Relaxed surfaces of LiAuTe (F-43m)

Miller indices refer to the conventional cell with roughly a = 6.4 Å. A slab's termination, or an adsorbate's site, needn't be the most stable one. Unless it was free, the lattice is the bulk crystal's, which may come from another functional.

A (100) slab (10 Au, 10 Li and 10 Te atoms), relaxed in r2SCAN+rVV10:
30
Lattice="6.4111 0 0 0 6.4111 0 0 0 30.2878" pbc="T T F"
Au 1.603 4.808 8.309
Te 6.223 0.187 8.638
Te 3.393 3.019 8.638
Li 3.406 0.2 8.92
Li 6.21 3.006 8.92
Au 1.603 1.603 10.355
Au 4.808 4.808 10.359
Li 3.197 3.213 11.889
Li 0.008 6.404 11.889
Te 0.014 3.217 11.955
Te 3.192 6.4 11.955
Au 4.808 1.603 13.519
Au 1.603 4.808 13.57
Li 3.217 0 15.144
Te 6.398 0 15.144
Te 3.219 3.206 15.144
Li 6.399 3.206 15.144
Au 1.603 1.603 16.718
Au 4.808 4.808 16.769
Te 3.192 0.012 18.332
Te 0.014 3.194 18.332
Li 0.008 0.007 18.399
Li 3.197 3.199 18.399
Au 4.808 1.603 19.928
Au 1.603 4.808 19.932
Li 6.21 3.405 21.368
Li 3.406 6.211 21.368
Te 3.393 3.392 21.65
Te 6.223 6.224 21.65
Au 1.603 1.603 21.979

A (100) slab (5 Au, 5 Li and 5 Te atoms), relaxed in r2SCAN+rVV10 with the first 6 atoms held:
15
Lattice="4.5334 0 0 0 4.5334 0 0 0 28.685" pbc="T T F"
Te 0 0 11.938
Li 2.267 2.267 11.938
Au 0 2.267 13.541
Li 0 0 15.144
Te 2.267 2.267 15.144
Au 2.267 0 16.747
Au 0 2.267 7.427
Te 2.267 2.267 8.621
Li 0 0 8.927
Au 2.267 0 10.382
Te 0 0 18.271
Li 2.267 2.267 18.525
Au 0 2.267 19.984
Li 0 0 21.493
Te 2.267 2.267 21.515

A (110) slab (7 Au, 7 Li and 7 Te atoms), relaxed in r2SCAN+rVV10:
21
Lattice="4.5334 0 0 0 6.4111 0 0 0 27.8601" pbc="T T F"
Te 0 6.377 6.905
Au 2.267 1.285 7.492
Li 0 2.832 7.532
Au 0 4.966 9.281
Te 2.267 3.299 9.381
Li 2.267 6.328 9.667
Li 0 3.353 11.614
Te 0 0.095 11.654
Au 2.267 1.74 11.679
Li 2.267 0.118 13.93
Te 2.267 3.32 13.93
Au 0 4.914 13.93
Te 0 0.095 16.206
Au 2.267 1.74 16.181
Li 0 3.353 16.246
Li 2.267 6.328 18.193
Te 2.267 3.299 18.479
Au 0 4.966 18.579
Li 0 2.832 20.328
Au 2.267 1.285 20.368
Te 0 6.377 20.955

A (311) slab (8 Au, 8 Li and 8 Te atoms), relaxed in r2SCAN+rVV10 with the first 10 atoms held:
24
Lattice="4.5334 0 0 -2.2667 7.5177 0 0 0 29.241" pbc="T T F"
Te 0 4.101 11.963
Au 0 1.367 12.446
Li 2.267 6.151 12.929
Te 2.267 0.683 13.896
Au 0 5.467 14.379
Li 0 2.734 14.862
Te 2.267 4.784 15.829
Au 2.267 2.05 16.312
Li 0 6.834 16.795
Te 0 1.367 17.762
Li 0 2.146 7.928
Te 2.267 3.619 7.907
Au 2.267 1.077 8.935
Li 0 5.235 8.998
Te 2.267 7.497 9.958
Au 2.267 4.73 10.492
Li 2.267 2.198 11.311
Au 2.267 6.142 18.253
Li 2.267 3.153 19.293
Te 0 5.292 19.619
Li 0 0.497 20.348
Au 0 3.017 21.083
Au 0 7.248 21.302
Te 2.267 2.127 22.245

A (210) slab (20 Au, 20 Li and 20 Te atoms), relaxed in r2SCAN+rVV10 with the first 26 atoms held:
60
Lattice="7.852 0 0 -2.6173 11.7051 0 0 0 28.5957" pbc="T T F"
Au 0 1.756 11.431
Au 2.617 7.608 11.431
Te 5.235 1.171 12.148
Li 6.543 4.097 12.148
Te 0 7.023 12.148
Li 1.309 9.949 12.148
Au 3.926 3.512 12.864
Au -1.309 9.364 12.864
Li 0 0 13.581
Te 1.309 2.926 13.581
Li 2.617 5.853 13.581
Te 3.926 8.779 13.581
Au 0 5.267 14.298
Au 2.617 11.12 14.298
Li 3.926 1.756 15.015
Te 5.235 4.682 15.015
Li -1.309 7.608 15.015
Te 0 10.535 15.015
Au 1.309 1.171 15.731
Au 3.926 7.023 15.731
Te 6.543 0.585 16.448
Li 0 3.512 16.448
Te 1.309 6.438 16.448
Li 2.617 9.364 16.448
Au 5.235 2.926 17.165
Au 0 8.779 17.165
Te 3.653 1.386 7.492
Te -1.208 7.432 7.675
Li 5.266 5.002 7.9
Au 5.947 2.359 8.163
Li 0.141 9.875 8.2
Au 3.053 3.6 8.79
Au 5.402 9.457 8.881
Li 1.172 6.792 9.153
Te 2.674 9.292 9.212
Te 0.128 3.523 9.28
Li 6.658 0.142 9.529
Au 1.396 11.689 9.92
Au -1.217 5.835 10.008
Te 3.919 5.26 10.672
Te -1.277 11.105 10.706
Li 2.631 2.096 10.926
Li 5.247 7.941 10.961
Li 3.738 5.146 17.663
Li -1.5 10.939 17.658
Te 2.577 2.403 17.902
Te 5.246 8.137 17.915
Au 1.225 4.83 18.643
Au 3.878 10.508 18.644
Li 4.853 0.927 19.041
Te 6.466 4.191 19.315
Te 1.208 9.99 19.355
Li 0.308 7.227 19.492
Au 2.061 0.532 19.74
Au 4.674 6.289 19.798
Li 3.262 8.462 20.417
Au 6.938 1.918 20.462
Li 1.551 3.116 20.671
Te 2.372 5.798 21.003
Te 5.187 11.273 21.036
